Relaxed surfaces of RbNaLi6Si8O20 (C2/m)

Miller indices refer to the conventional cell with roughly a = 5.0 Å, b = 9.0 Å, c = 20.1 Å, beta = 101.6°. A slab's termination, or an adsorbate's site, needn't be the most stable one. Unless it was free, the lattice is the bulk crystal's, which may come from another functional.

A (001) slab (12 Li, 2 Na, 40 O, 2 Rb and 16 Si atoms), relaxed in r2SCAN+rVV10:
72
Lattice="5.1623 0 0 0.216 8.8131 0 0 0 35.7055" pbc="T T F"
Na 0.542 8.32 8.638
O 1.821 5.986 9.343
O 4.358 1.444 9.377
O 1.737 1.976 9.424
O 5.221 3.969 9.44
O 4.472 6.476 9.445
O 2.753 8.376 9.435
Si 2.91 1.049 10.069
Si 0.31 2.483 10.055
Si 0.441 5.427 10.053
Si 2.999 6.864 10.067
O 2.986 1.043 11.641
O 0.258 2.409 11.632
O 0.521 5.451 11.63
O 2.957 6.809 11.639
Li 4.69 0.871 12.722
Li 1.783 2.128 12.714
Li 5.122 3.998 12.705
Li 2.221 5.256 12.713
Li 4.487 6.529 12.717
Li 2.652 8.402 12.722
O 1.235 0.674 13.796
O 1.484 3.713 13.795
O 3.925 5.08 13.794
O 4.179 8.121 13.795
Si 1.31 0.684 15.37
Si 1.437 3.654 15.368
Si 3.998 5.09 15.367
Si 4.129 8.061 15.369
O 1.619 2.16 16.011
O 5.179 4.157 16.011
O 4.309 6.565 16.009
O 2.709 8.565 16.011
O 5.085 0.157 16.082
O 2.609 4.565 16.079
Rb 3.926 2.203 17.853
Rb 1.453 6.61 17.853
O 2.766 4.249 19.624
O 0.296 8.654 19.627
O 2.673 0.25 19.694
O 1.07 2.247 19.694
O 0.196 4.655 19.694
O 3.758 6.655 19.696
Si 1.252 0.752 20.337
Si 1.379 3.722 20.336
Si 3.938 5.159 20.337
Si 4.07 8.13 20.338
O 1.205 0.693 21.911
O 1.454 3.732 21.909
O 3.888 5.099 21.91
O 4.143 8.14 21.912
Li 2.729 0.408 23
Li 0.906 2.279 22.992
Li 3.162 3.535 22.984
Li 0.253 4.818 22.983
Li 3.581 6.691 22.988
Li 0.685 7.963 22.993
O 2.431 1.997 24.074
O 4.865 3.364 24.064
O 5.11 6.41 24.067
O 2.384 7.769 24.076
Si 4.942 3.358 25.637
Si 5.069 6.356 25.639
Si 2.379 1.923 25.65
Si 2.464 7.793 25.652
O 2.63 0.438 26.265
O 0.952 2.43 26.281
O 3.493 2.962 26.329
O 0.152 4.844 26.27
O 3.596 6.743 26.26
O 1.084 7.234 26.362
Na 2.363 4.9 27.067

A (11-2) slab (18 Li, 3 Na, 60 O, 3 Rb and 24 Si atoms), relaxed in r2SCAN+rVV10 with the first 40 atoms held:
108
Lattice="5.1623 0 0 -2.3016 20.4508 0 0 0 28.9258" pbc="T T F"
Si 3.903 2.593 12.218
Si 0.087 12.423 12.265
Si 2.774 8.028 12.393
Si -1.042 17.858 12.441
O 2.482 1.845 12.545
O 3.756 11.736 12.475
O 3.951 4.103 12.666
O 0.133 13.931 12.718
O -0.087 1.677 12.921
O 1.184 11.503 13.11
Li 2.423 5.078 13.208
Li -1.393 14.907 13.261
Si 1.3 2.235 13.609
Si 2.651 12.064 13.659
O 1.226 3.762 13.99
O 2.441 8.248 13.997
O 2.573 13.59 14.044
O -1.222 18.107 14.049
Li -0.477 4.767 14.434
Na 0.194 9.676 14.463
Li 0.865 14.586 14.492
Rb 1.624 19.902 14.463
O 1.61 1.245 14.877
O 2.977 5.763 14.882
O 3.109 11.104 14.929
O -0.838 15.591 14.935
Si 2.899 7.288 15.267
Si -0.912 17.117 15.317
Li 1.781 4.446 15.665
Li 3.127 14.275 15.718
O -0.797 7.85 15.815
O 0.475 17.675 16.004
O 0.254 5.422 16.208
O 1.599 15.25 16.26
O 3.068 17.507 16.38
Si 1.43 1.495 16.485
O 1.793 7.617 16.451
Si 2.776 11.325 16.533
Si 0.301 6.929 16.66
Si 1.647 16.759 16.708
O -0.316 3.057 8.205
O 1.095 5.408 8.174
O 1.051 12.81 8.246
O 2.508 15.125 8.235
Si 1.041 3.884 8.281
Si 2.425 13.604 8.37
O 2.256 2.906 8.616
O 3.616 12.624 8.793
Li -0.383 6.377 8.993
Li 0.999 16.091 8.987
Si 3.675 3.408 9.344
Si -0.087 13.167 9.414
O 3.595 4.943 9.668
O -0.305 9.304 9.713
O -0.174 14.708 9.71
O 1.365 19.311 9.677
Rb 1.226 0.193 10.066
Li 2.003 6.11 10.297
Li 3.327 15.948 10.33
Na 3.058 10.427 10.391
O 4.046 2.425 10.568
O 0.296 6.841 10.625
O 1.613 16.738 10.561
O 0.363 12.229 10.65
Si 0.183 8.428 10.921
Si 1.548 18.33 10.89
Li 4.269 5.588 11.453
O 1.683 8.914 11.542
Li 0.454 15.445 11.474
O 2.928 18.727 11.753
O 2.731 6.503 11.97
O -1.1 16.328 12.015
O 0.369 18.569 12.057
O -0.877 8.662 12.225
O 1.264 10.69 16.701
O 0.018 0.784 16.869
O 1.488 3.025 16.911
O 2.819 12.85 16.956
O 2.622 0.626 17.173
O 3.866 10.439 17.384
Li -0.067 3.907 17.451
Li 1.281 13.765 17.473
Si 4.002 1.022 18.036
Si 0.205 10.925 18.005
O 0.024 7.123 18.276
O 0.091 12.511 18.301
O 3.937 2.615 18.365
O 1.504 16.927 18.358
Na 2.492 8.926 18.535
Li 2.223 3.404 18.596
Li 3.547 13.242 18.629
Rb -0.839 19.159 18.86
O 4.185 0.042 19.249
O 0.561 4.645 19.216
O 0.693 10.048 19.213
O 1.955 14.409 19.258
Si 0.475 6.186 19.512
Si 1.875 15.945 19.582
Li 4.551 3.261 19.939
Li 0.771 12.975 19.933
O 1.934 6.729 20.133
O 3.294 16.446 20.309
Si 3.125 5.749 20.556
Si -0.654 15.469 20.645
O 3.042 4.228 20.691
O -0.663 6.542 20.679
O 0.703 16.296 20.72
O -0.707 13.945 20.752

A (13-4) slab (30 Li, 5 Na, 100 O, 5 Rb and 40 Si atoms), relaxed in r2SCAN+rVV10 with the first 98 atoms held:
180
Lattice="8.8158 0 0 -3.9168 21.4151 0 0 0 31.0331" pbc="T T F"
O 2.838 16.572 12.139
Li 4.417 17.702 12.232
Si -0.357 20.572 12.231
Li 6.524 7.371 12.292
O -2.935 16.506 12.301
O -0.827 6.175 12.362
O -0.28 3.567 12.695
O 4.534 3.631 12.723
O -2.517 13.897 12.719
O 2.564 13.962 12.738
O -1.847 21.083 12.676
O 0.254 10.667 12.866
Rb 6.517 1.472 13.13
Na 4.559 12.18 13.13
O 0.047 13.692 13.394
O 6.553 10.397 13.523
O 2.818 10.463 13.541
O 4.583 20.729 13.537
O 2.149 3.276 13.584
O 0.581 20.793 13.565
O 1.129 18.185 13.898
Si 0.659 3.788 14.029
Li 4.7 6.657 14.028
O 3.236 7.854 13.959
Si -1.443 14.119 13.969
Si 1.527 14.099 14.017
Li 2.593 16.988 13.968
Si 3.631 3.766 14.081
O 6.279 7.787 14.121
O 4.173 18.117 14.062
Li -3.078 16.85 14.294
Li -0.965 6.528 14.353
O -1.506 15.591 14.525
O 0.6 5.261 14.584
Si 3.246 9.279 14.629
Li 0.073 16.721 14.619
Si 1.142 19.612 14.565
Si 4.114 19.59 14.618
O 3.644 5.194 14.749
Li 2.179 6.39 14.679
Si 6.215 9.259 14.678
O 1.536 15.524 14.688
O 0.19 2.649 15.109
O 4.191 2.586 15.082
O 1.954 12.916 15.105
O -1.78 12.981 15.124
O 2.624 20.102 15.063
O 4.725 9.686 15.253
Rb 2.172 0.491 15.517
Na 0.214 11.198 15.517
O 4.518 12.711 15.78
O 2.208 9.416 15.909
O -1.526 9.481 15.928
O 0.238 19.748 15.924
O 6.62 2.295 15.97
O 5.052 19.811 15.952
O -1.108 6.872 16.346
O 5.6 17.203 16.285
Si 5.13 2.807 16.415
Li 0.355 5.676 16.414
Si 3.029 13.137 16.356
Si 5.998 13.118 16.404
Li -1.751 16.007 16.354
O -0.172 17.136 16.449
Si 8.102 2.785 16.468
O 1.934 6.806 16.508
Li 3.506 5.546 16.739
Li 1.393 15.869 16.68
O 2.965 14.609 16.912
O 5.071 4.28 16.971
Si -1.099 8.298 17.016
Li 4.544 15.739 17.005
Si -3.203 18.63 16.952
Si -0.231 18.609 17.004
O -0.701 4.212 17.135
Li 6.65 5.408 17.065
Si 1.87 8.278 17.064
O 6.008 14.543 17.074
O -1.721 19.12 17.449
O -0.153 1.604 17.468
O 4.661 1.668 17.496
O 6.425 11.934 17.492
O 2.691 11.999 17.511
O 0.381 8.704 17.639
Na 4.685 10.217 17.903
Rb 2.727 20.924 17.903
O 0.174 11.729 18.167
O 6.679 8.434 18.295
O 2.945 8.5 18.314
O 0.708 18.83 18.338
O 4.709 18.766 18.31
O 2.275 1.313 18.357
O 3.363 5.891 18.732
Li 2.72 15.025 18.741
O 1.255 16.222 18.671
Si 0.785 1.825 18.802
Li 4.826 4.694 18.801
O 6.405 5.824 18.894
O 2.1 5.305 8.796
O -0.033 15.601 8.802
O -1.689 17.69 9.341
O 0.458 7.358 9.389
O 1.812 17.59 9.419
Li 2.201 8.355 9.544
Li 0.184 18.686 9.459
O 3.859 7.309 9.594
Si 1.195 16.193 9.748
Si 3.298 5.859 9.798
Si -1.139 16.312 9.846
Si 0.969 5.948 9.855
Li -3.126 18.582 9.885
Li -0.963 8.222 9.988
O 4.219 4.582 10.228
Na -0.591 13.27 10.173
O -0.034 4.738 10.273
O 2.026 14.88 10.257
O -2.05 15.035 10.305
Rb 1.735 2.56 10.497
O 0.061 16.533 11.008
O 0.217 19.95 10.963
O 2.145 6.065 11.065
O 2.154 9.437 11.139
O 4.408 14.543 11.137
O -1.582 11.652 11.208
O -0.005 0.709 11.324
O 6.518 4.153 11.282
O 5.24 19.358 11.408
O -1.423 8.93 11.539
Si 5.061 4.745 11.621
Si 2.958 15.087 11.581
Si -0.855 4.762 11.693
Si 5.841 15.085 11.657
Li 3.455 7.442 11.765
Li 1.343 17.75 11.837
Si -3.504 20.804 12.038
Si -1.356 10.399 12.098
O 4.951 6.217 12.198
Si 1.67 10.131 12.41
Si -1.219 12.366 18.508
Li -0.805 4.846 18.891
Si 1.772 12.043 18.893
O 4.328 16.15 18.887
Si 3.908 1.645 18.964
Li 5.914 15.042 18.982
Si 1.297 17.663 19.326
Si 3.384 7.332 19.384
Si 6.31 7.307 19.449
Si 4.229 17.644 19.408
O 1.683 13.535 19.479
Li 0.254 14.769 19.451
O 3.843 3.128 19.604
Li 2.544 4.448 19.601
O -1.502 13.347 19.658
O 4.367 0.447 19.847
O 2.753 18.189 19.781
O 2.046 10.883 19.891
O 4.839 7.781 19.955
Na 0.82 9.11 20.016
O -1.663 16.252 20.026
O 0.258 2.407 20.115
O 0.417 5.6 20.163
Rb -1.337 19.897 20.276
O 2.311 7.444 20.637
O 7.351 7.442 20.726
O 0.45 17.73 20.742
O 5.098 17.789 20.805
Si -0.482 16.5 21.22
Si -0.773 6.071 21.328
Si 1.625 6.097 21.273
Li 1.649 13.986 21.271
Si -2.844 16.494 21.271
Li 8.136 3.313 21.447
Li 3.984 3.743 21.37
Li -1.816 14.077 21.392
O 2.624 4.916 21.512
O 0.192 15.086 21.468
O 5.397 15.075 21.587
O 7.177 4.819 21.696
O 0.459 6.545 22.349
O -1.62 17.026 22.291

A (011) slab (18 Li, 3 Na, 60 O, 3 Rb and 24 Si atoms), relaxed in r2SCAN+rVV10 with the first 38 atoms held:
108
Lattice="5.0532 0 0 0.7919 21.7559 0 0 0 28.0377" pbc="T T F"
Li 4.078 4.68 11.891
Li 4.294 15.213 12.048
Si 3.049 7.7 12.133
O 1.579 8.442 12.283
Si 3.277 18.239 12.284
O 1.885 19.062 12.542
O 3.08 6.239 12.719
O 4.106 8.721 12.897
O 3.304 16.778 12.872
O 4.412 19.235 12.922
O 4.875 1.613 13.286
O 4.946 12.181 13.426
O 5.068 4.272 13.612
Li 1.547 5.467 13.632
Si 0.522 8.346 13.555
Si 0.75 18.888 13.711
O 5.291 14.812 13.767
Li 1.771 16.007 13.785
Rb 2.527 0 14.019
Na 2.923 10.878 14.019
Si 5.095 2.868 14.327
Li 4.074 5.749 14.253
O 0.554 6.944 14.271
Li 4.298 16.289 14.406
O 0.777 17.484 14.426
Si 5.323 13.41 14.483
O 0.899 9.575 14.611
O 0.97 20.143 14.752
O 1.434 2.521 15.116
O 1.739 13.034 15.14
O 2.541 4.978 15.166
O 2.765 15.517 15.319
O 3.96 2.694 15.496
Si 2.568 3.517 15.753
O 4.266 13.314 15.755
Si 2.796 14.056 15.904
Li 1.551 6.543 15.99
Li 1.767 17.076 16.146
O 0.417 4.22 8.213
O 4.132 6.792 8.193
Li 2.151 11.599 8.218
O 4.22 17.102 8.343
O 0.649 14.751 8.467
Si 5.56 16.278 8.524
Si 5.184 5.61 8.815
O 1.691 17.257 8.899
O 1.499 6.463 9.293
O 2.653 2.02 9.379
Li 1.219 3.014 9.413
Li 3.98 3.191 9.358
O 3.192 21.041 9.428
Si 3.102 6.64 9.471
O 2.241 10.261 9.475
O 2.862 12.718 9.532
Li 4.247 13.954 9.622
Si 3.153 16.965 9.626
Rb 5.782 20.076 9.801
Li 1.791 14.154 10.047
O 4.003 5.384 10.061
Si 2.601 0.638 10.198
O 3.261 15.497 10.203
Na 0.453 9.121 10.274
Si 2.824 11.381 10.448
O 3.379 7.846 10.533
O 3.479 18.154 10.639
O 5.042 2.997 10.925
O 3.99 0.52 11.122
O 4.341 11.116 11.091
O 5.316 13.623 11.135
O 1.486 0.825 11.446
Si 0.059 1.562 11.639
O 1.845 11.568 11.792
Si 5.37 12.191 11.822
Si 0.475 9.565 16.215
O 4 10.188 16.246
Si 5.786 20.194 16.399
O 4.359 20.931 16.592
O 0.529 8.133 16.903
O 1.504 10.64 16.946
O 1.855 21.236 16.916
O 0.803 18.759 17.112
O 2.366 3.602 17.398
O 2.466 13.91 17.505
Si 3.021 10.375 17.59
O 2.584 6.259 17.835
Na 5.392 12.635 17.763
Si 3.244 21.117 17.84
Li 4.054 7.602 17.99
O 1.842 16.372 17.976
Rb 0.063 1.68 18.236
Si 2.692 4.791 18.412
Li 1.598 7.802 18.416
O 2.983 9.038 18.505
O 2.653 0.715 18.61
O 3.604 11.495 18.562
Si 2.744 15.116 18.567
Li 4.626 18.742 18.625
O 4.346 15.293 18.745
Li 1.865 18.565 18.68
O 3.192 19.736 18.658
O 4.154 4.499 19.138
Si 0.661 16.146 19.223
Si 0.285 5.478 19.513
O 5.196 7.005 19.571
O 1.625 4.654 19.695
Li 3.694 10.157 19.82
O 1.713 14.964 19.845
O 5.428 17.536 19.825

A (13-2) slab (30 Li, 5 Na, 100 O, 5 Rb and 40 Si atoms), relaxed in r2SCAN+rVV10 with the first 60 atoms held:
180
Lattice="8.8158 0 0 -3.7903 20.0291 0 0 0 27.9497" pbc="T T F"
Si 3.757 2.263 11.801
Si 3.155 11.905 11.776
Si 6.125 11.898 11.828
Li 4.67 14.587 11.787
O 0.726 3.834 11.933
O 3.091 13.468 11.965
O 3.77 3.807 12.108
O 6.134 13.442 12.139
O 2.335 8.185 12.229
O -1.4 8.253 12.232
O 4.836 17.838 12.333
O 0.834 17.906 12.345
O 0.316 1.422 13.065
O 4.318 1.354 13.053
O 6.552 11.008 13.166
O 2.817 11.075 13.169
O -0.982 5.818 13.259
O 1.382 15.453 13.29
O 2.061 5.792 13.433
O 4.426 15.426 13.465
Li 0.482 4.673 13.611
Si -0.973 7.362 13.571
Si 1.997 7.355 13.622
Li 2.846 14.308 13.643
Si 1.395 16.998 13.598
Si 4.367 16.989 13.654
O 0.3 10.969 13.871
O 6.746 1.283 13.986
Li 3.633 4.625 13.958
Na 4.812 9.438 13.975
Li 5.991 14.251 13.992
O 2.877 17.592 13.964
Rb -1.491 19.452 13.975
O 0.507 7.906 14.079
Si 5.256 1.886 14.296
Li 6.777 4.568 14.307
Si -1.19 11.521 14.328
Li 0.326 14.203 14.339
Si 8.229 1.878 14.352
Si 1.78 11.513 14.379
O 5.197 3.449 14.484
O -1.253 13.083 14.517
O -0.575 3.423 14.66
O 1.789 13.057 14.69
O 6.806 7.8 14.781
O 3.071 7.868 14.783
O 0.491 17.453 14.885
O 5.305 17.522 14.897
O -0.027 0.969 15.605
O 4.787 1.038 15.617
O 2.207 10.623 15.718
O -1.527 10.691 15.72
O 3.489 5.434 15.811
O 5.853 15.068 15.841
O 6.532 5.408 15.984
O 0.081 15.042 16.017
Si 3.499 6.978 16.122
Si -2.95 16.613 16.149
Li 4.953 4.288 16.163
Si 6.468 6.97 16.174
Li 0.313 4.633 7.929
O 7.588 6.252 7.865
O 1.152 15.871 7.929
O 3.931 2.016 8
O 0.3 2.66 7.964
Li 3.27 3.916 8.004
Rb 1.851 0.47 8.122
O 2.745 12.186 8.143
Li 5.672 13.557 8.12
Li 2.71 14.197 8.077
O 2.103 5.54 8.184
Na 4.306 10.644 8.177
O 6.242 11.607 8.16
O 4.484 15.177 8.251
Li 6.469 4.856 8.546
Li 0.038 14.446 8.55
O 6.598 1.964 8.827
O 0.158 11.538 8.885
Si 5.031 2.47 9.034
O 4.911 4.092 9.113
Si -1.406 12.049 9.126
Si 8.073 2.658 9.155
O -1.503 13.677 9.174
Si 2.018 6.58 9.334
Si -1.031 6.903 9.253
Si 1.628 12.228 9.268
Si 1.345 16.506 9.324
Si 4.379 16.229 9.39
O 2.732 8.144 9.499
O 7.193 8.466 9.645
O 4.998 17.828 9.57
O 7.839 4.159 9.657
O 1.387 13.76 9.677
O 0.789 18.084 9.693
O 0.493 6.87 9.889
O 2.857 16.416 9.992
O -0.167 1.73 10.47
O 6.711 6.324 10.511
O 4.732 1.847 10.575
O 2.096 11.348 10.648
O 0.244 15.959 10.575
Li 4.607 4.835 10.715
O 3.017 6.148 10.684
O -1.618 11.448 10.695
O 5.464 15.831 10.687
Li -1.743 14.453 10.782
Na 0.186 9.914 10.903
Si 3.303 7.76 10.993
Si 6.454 7.872 10.985
Si -3.125 17.44 11.012
Si 0.005 17.522 11.015
Rb 2.832 19.91 11.126
O -1.576 17.893 11.206
Li -0.766 4.907 11.341
O 4.865 8.14 11.309
O 4.648 11.34 11.386
Li 1.609 14.512 11.385
O 2.274 1.662 11.46
Si 0.765 2.261 11.697
Li 2.246 4.836 11.858
Li -1.438 14.04 16.091
Si 0.042 16.615 16.253
O -1.466 17.214 16.489
Li -0.802 4.364 16.564
O 4.975 7.535 16.564
O 4.758 10.735 16.641
Li 1.573 13.969 16.609
O 2.383 0.983 16.744
Rb 3.001 18.995 16.824
Si 0.803 1.353 16.935
Si 3.932 1.435 16.938
Na 0.621 8.962 17.046
Si 3.169 11.004 16.964
Si 6.32 11.115 16.957
Li 2.55 4.422 17.168
Li 5.016 14.04 17.234
O 4.159 3.044 17.262
O 2.425 7.428 17.254
O -1.289 7.527 17.302
O -2.21 12.727 17.266
O 0.563 2.916 17.374
O 2.913 12.552 17.439
O 4.891 17.028 17.375
O 0.974 17.145 17.48
O 6.766 2.46 17.958
O 0.314 12.006 18.061
O 0.018 0.792 18.256
O -0.58 5.116 18.272
O 2.43 10.41 18.304
O 1.784 14.717 18.293
O 4.625 1.048 18.379
O -1.924 10.731 18.451
Si 8.279 2.369 18.626
Si 5.245 2.646 18.56
Si -1.211 12.295 18.615
Si -0.82 6.648 18.681
Si 1.838 11.972 18.697
O 2.31 5.199 18.776
Si 2.214 6.826 18.824
O 4.712 14.784 18.837
Si 1.55 16.217 18.795
Si 4.592 16.406 18.916
O 0.65 7.337 19.064
O 3.025 16.912 19.122
Li 0.769 4.429 19.4
Li 3.155 14.019 19.404
O 5.139 3.699 19.699
Li 3.951 5.318 19.829
O 6.878 6.689 19.806
O 3.381 7.268 19.789
Na 5.317 8.232 19.773
O -1.295 13.336 19.765
Rb -1.043 18.406 19.827
Li 6.914 4.679 19.873
Li -2.463 14.959 19.946
O -3.124 16.86 19.95
O -0.345 3.005 20.021
Li 0.495 14.243 20.02
O 0.508 16.216 19.986
O 2.035 12.624 20.085

A (20-1) slab (30 Li, 5 Na, 100 O, 5 Rb and 40 Si atoms), relaxed in r2SCAN+rVV10 with the first 65 atoms held:
180
Lattice="9.0035 0 0 4.5018 19.8813 0 0 0 28.8134" pbc="T T F"
Si 3.034 1.809 12.148
Si 5.969 1.809 12.148
O 3.104 3.379 12.258
O 5.899 3.379 12.258
Li 6.412 14.017 12.417
Li 9.004 14.014 12.413
Li 11.595 14.017 12.417
O 9.004 10.639 12.772
O 6.544 17.29 12.818
O 11.463 17.29 12.818
O 1.399 5.484 12.984
O 7.605 5.484 12.984
Si 7.533 7.054 13.09
Si 10.474 7.054 13.09
Na 4.502 9.169 13.148
Si 7.533 11.285 13.207
Si 10.474 11.285 13.207
O 7.605 12.854 13.313
O 10.402 12.854 13.313
O 2.46 1.048 13.478
O 6.544 1.048 13.478
O 9.004 7.699 13.524
Li 2.592 4.321 13.879
Li 6.412 4.321 13.879
Li 9.004 4.325 13.884
O 5.899 14.959 14.038
O 12.108 14.959 14.038
Si 5.969 16.529 14.149
Si 12.038 16.529 14.149
O 2.588 7.572 14.196
O 6.415 7.572 14.196
O 9.004 0.899 14.384
O 4.502 17.219 14.43
Rb 9.004 18.999 14.407
O 7.09 10.545 14.617
O 10.917 10.545 14.617
Si 1.468 1.589 14.665
Si 7.536 1.589 14.665
O 1.397 3.159 14.775
O 7.606 3.159 14.775
Li 4.502 13.793 14.93
Li 7.094 13.797 14.934
Li 10.913 13.797 14.934
O 4.502 10.419 15.289
O 6.961 17.07 15.335
O 11.046 17.07 15.335
O 3.103 5.263 15.501
O 5.9 5.263 15.501
Si 3.032 6.833 15.607
Si 5.972 6.833 15.607
Na 9.004 8.949 15.665
Si 3.032 11.064 15.724
Si 5.972 11.064 15.724
O 3.103 12.634 15.83
O 5.9 12.634 15.83
O 2.042 0.827 15.995
O 6.961 0.827 15.995
O 4.502 7.478 16.041
Li 1.91 4.1 16.396
Li 4.502 4.104 16.401
Li 7.094 4.1 16.396
O 7.606 14.739 16.555
O 10.401 14.739 16.555
Si 7.536 16.309 16.666
Si 10.471 16.309 16.666
O 1.738 5.269 7.691
O 7.263 5.269 7.691
Li 2.422 3.563 7.983
Li 6.581 3.563 7.983
O 2.455 1.668 8.305
O 6.549 1.667 8.305
Rb 9.003 19.862 8.271
Li 9.004 4.191 8.682
O 6.312 14.773 8.73
O 11.695 14.773 8.73
Si 1.575 6.164 8.943
Si 7.428 6.164 8.943
O 2.12 7.764 9.099
O 6.883 7.764 9.1
Li 7.012 13.052 9.156
Li 10.995 13.052 9.156
O 9.004 1.197 9.45
Si 7.502 1.898 9.55
O 9.003 6.17 9.507
Si 1.502 1.899 9.55
Na 9.004 9.985 9.561
O 7.117 11.181 9.608
O 10.89 11.181 9.608
O 1.375 3.478 9.79
O 7.629 3.478 9.79
Li 4.502 13.614 9.754
Si 6.09 15.633 9.991
Si 11.917 15.633 9.99
O 6.639 17.259 10.158
O 11.369 17.259 10.158
O 2.678 5.788 10.256
O 6.324 5.788 10.257
O 4.502 10.832 10.39
Si 2.92 7.408 10.483
Si 6.082 7.408 10.483
O 4.502 15.693 10.526
O 4.501 7.774 10.701
Si 3.002 11.452 10.708
Si 6.002 11.452 10.708
O 3.106 13.058 10.866
O 5.898 13.058 10.866
O 2.105 1.204 10.961
O 6.899 1.204 10.961
Li 4.502 4.252 11.316
Li 1.774 4.434 11.324
Li 7.229 4.434 11.323
O 7.26 15.289 11.298
O 10.747 15.289 11.298
Si 7.442 16.898 11.531
Si 10.566 16.898 11.531
Rb 4.502 19.18 11.514
O 9.004 17.361 11.723
O 2.064 7.852 11.778
O 6.937 7.852 11.779
O 4.502 1.113 11.976
O 2.635 10.765 12.192
O 6.369 10.765 12.192
O 1.897 7.363 16.676
O 7.09 7.372 16.689
O 9.003 16.999 16.882
O 4.496 0.767 17.11
O 2.495 10.243 17.066
O 6.564 10.273 17.069
Rb 4.506 18.712 17.093
Si 2.928 1.212 17.279
Si 6.064 1.207 17.273
Li 8.998 13.89 17.417
O 6.265 2.813 17.549
Li 6.255 13.716 17.463
Li 11.744 13.699 17.455
O 2.726 2.819 17.553
O 6.612 16.889 17.873
O 11.394 16.907 17.868
O 1.335 5.071 17.961
O 7.55 5.093 18.013
Si 1.508 6.659 18.126
Si 7.51 6.685 18.128
O 9.05 10.378 18.122
O 8.987 2.394 18.329
Si 10.645 10.73 18.332
Si 7.472 10.781 18.285
O 9.009 7.325 18.503
O 10.917 12.332 18.578
O 7.197 12.372 18.553
O 2.139 0.822 18.662
O 6.838 0.816 18.666
Na 4.456 8.067 18.667
Si 1.577 2.425 18.849
Si 7.397 2.415 18.856
Li 8.976 4.41 19.036
O 12.148 14.626 19.022
O 5.894 14.614 19.082
O 2.612 6.905 19.248
O 6.506 7.06 19.33
Si 6.01 16.209 19.284
Si 12.011 16.208 19.264
O 4.581 11.899 19.405
O 4.508 16.904 19.366
Li 2.477 5.003 19.643
Li 6.491 5.009 19.646
O 2.386 10.349 19.747
O 6.8 10.379 19.742
Si 2.98 11.943 19.904
Si 6.167 11.992 19.906
O 1.78 3.316 20.096
O 7.184 3.317 20.096
Li 4.489 13.964 20.135
Rb 9.022 18.11 20.085
Na 7.894 8.447 20.422
O 11.055 16.423 20.511
O 6.965 16.458 20.525
Li 11.079 14.547 20.819
Li 6.962 14.587 20.874
O 6.407 12.815 21.191
O 11.807 12.843 21.152

A (11-1) slab (18 Li, 3 Na, 60 O, 3 Rb and 24 Si atoms), relaxed in r2SCAN+rVV10 with the first 43 atoms held:
108
Lattice="5.1623 0 0 0.3876 19.8175 0 0 0 28.8947" pbc="T T F"
Si 5.34 11.914 11.867
O 5.262 13.487 11.914
Li 3.554 14.556 12.137
O 1.851 15.633 12.354
Si 1.777 17.206 12.398
Si 1.43 2.355 12.499
O 1.478 3.925 12.611
Li 5.112 4.995 12.931
O 3.164 17.899 12.949
O 5.172 1.695 12.98
O 5.13 8.26 13.019
Na 2.883 9.755 13.166
O 0.635 11.25 13.313
O 2.602 1.612 13.383
Li 0.654 14.516 13.401
O 0.594 17.815 13.352
O 4.288 15.585 13.721
Si 4.336 17.156 13.833
Si 3.989 2.305 13.934
O 3.915 3.878 13.978
Li 2.212 4.955 14.195
O 0.504 6.024 14.418
Si 0.426 7.596 14.465
Si 0.303 11.811 14.832
O 1.892 8.263 14.88
O 0.349 13.381 14.95
O 3.972 11.185 15.185
Li 3.985 14.451 15.27
O 4.299 1.611 15.386
O 4.156 17.746 15.35
Rb 1.84 19.587 15.368
Li 4.47 4.906 15.466
O 4.483 8.172 15.551
O 2.943 5.976 15.786
Si 2.99 7.546 15.904
O 1.4 11.094 15.856
Si 2.867 11.761 16.271
O 2.789 13.333 16.318
Li 1.081 14.402 16.541
O 4.54 15.479 16.758
Si 4.466 17.052 16.802
Si 4.119 2.201 16.903
O 4.167 3.772 17.015
O 4.169 15.028 7.698
O 3.79 4.333 7.882
Li 2.689 5.943 8.349
Si 3.718 2.887 8.361
O 0.369 17.542 8.427
O 2.369 2.046 8.514
Na 4.191 9.706 8.473
Li 3.515 13.458 8.496
O 2.672 7.922 8.574
Si 4.469 16.188 8.664
O 4.912 1.958 8.909
O 3.278 11.603 8.951
O 3.042 16.877 9.241
Si 1.171 2.579 9.537
O 1.054 4.125 9.633
Si 1.454 17.008 9.558
O 0.434 15.741 9.882
Li 4.818 5.365 9.984
Si 2.994 7.635 10.098
O 3.118 6.035 10.259
Si 2.802 11.989 10.412
O 4.453 8.362 10.502
O 2.809 13.591 10.56
Rb 4.201 19.542 10.767
O 1.541 1.798 10.931
O 1.319 11.357 10.851
Li 1.256 14.436 10.922
O 1.489 17.934 10.928
Li 1.833 5.068 11.112
O 1.926 8.285 11.223
O 0.394 6.151 11.5
Si 0.409 7.729 11.503
O 3.838 11.297 11.587
Na 5.282 9.643 17.097
Li 2.606 4.737 17.316
O 0.729 17.673 17.334
O 2.696 1.594 17.412
O 2.733 8.131 17.439
Li 3.297 14.488 17.59
O 3.375 11.114 17.746
O 0.143 1.502 17.776
O 3.311 17.563 17.867
O 1.805 15.353 18.086
Si 1.847 16.957 18.346
Si 1.536 2.063 18.523
O 1.462 3.698 18.514
Li 4.912 4.474 18.549
O 4.481 13.358 18.695
Si 3.175 7.441 18.844
O 3.238 5.879 18.896
Li 5.278 15.229 18.905
Si 3.457 12.074 19.063
O 4.647 8.112 19.298
O 1.915 12.325 19.502
Rb 4.612 19.662 19.788
O 1.749 1.372 19.915
Li 2.069 4.653 19.918
O 2.041 8.079 19.893
O 1.432 17.201 19.864
Si 0.671 7.264 19.97
Si 0.436 12.916 19.951
O 4.542 11.619 20.236
O 0.583 5.825 20.471
O 0.57 14.213 20.805
Li 1.452 15.805 20.982
